Relaxed structures: AgMnTiS4

In AgMnTiS4, every S atom was replaced by Se or Te. Each began in the structure of AgMnTiS4, and the atoms and the lattice relaxed within its symmetry.

AgMnTiS4 (Imma), spin-polarized, relaxed in PBEsol:
{"group": "Imma", "cell": {"a": 7.052, "b": 7.198, "c": 10.07}, "sites": [["Ag", "4e", 0, 0.25, 0.6234], ["Mn", "4a", 0, 0, 0], ["S", "8h", 0, 0.0203, 0.2361], ["S", "8i", 0.2168, 0.25, 0.0099], ["Ti", "4c", 0.25, 0.25, 0.25]]}

AgMnTiSe4 (Imma), spin-polarized, relaxed in r2SCAN:
{"group": "Imma", "cell": {"a": 7.426, "b": 7.626, "c": 11.245}, "sites": [["Ag", "4e", 0, 0.25, 0.3803], ["Mn", "4a", 0, 0, 0], ["Se", "8h", 0, 0.0203, 0.757], ["Se", "8i", 0.2257, 0.25, 0.9812], ["Ti", "4d", 0.25, 0.25, 0.75]]}

AgMnTiTe4 (Imma), spin-polarized, relaxed in r2SCAN:
{"group": "Imma", "cell": {"a": 8.007, "b": 8.319, "c": 11.91}, "sites": [["Ag", "4e", 0, 0.25, 0.6233], ["Mn", "4a", 0, 0, 0], ["Te", "8h", 0, 0.0186, 0.2436], ["Te", "8i", 0.2291, 0.25, 0.0155], ["Ti", "4c", 0.25, 0.25, 0.25]]}

AgMnTiSe4 (C2/m), held on the lattice of AgMnTiS4, spin-polarized, relaxed in PBEsol:
{"group": "C2/m", "cell": {"a": 12.378, "b": 7.052, "c": 7.198, "beta": 125.56}, "sites": [["Ag", "4i", 0.121, 0.5, 0.3711], ["Mn", "2a", 0, 0, 0], ["Mn", "2c", 0, 0, 0.5], ["Se", "4i", 0.2364, 0, 0.2231], ["Se", "4i", 0.2364, 0, 0.7497], ["Se", "8j", 0.0062, 0.2176, 0.7562], ["Ti", "4e", 0.25, 0.25, 0]]}

AgMnTiSe4 (C2/m), held on the lattice of AgMnTiS4, spin-polarized, relaxed in r2SCAN:
{"group": "C2/m", "cell": {"a": 12.964, "b": 7.073, "c": 7.188, "beta": 123.67}, "sites": [["Ag", "4i", 0.1229, 0.5, 0.3729], ["Mn", "2a", 0, 0, 0], ["Mn", "2c", 0, 0, 0.5], ["Se", "4i", 0.2328, 0, 0.2232], ["Se", "4i", 0.2329, 0, 0.7425], ["Se", "8j", 0.0184, 0.2338, 0.7683], ["Ti", "4e", 0.25, 0.25, 0]]}
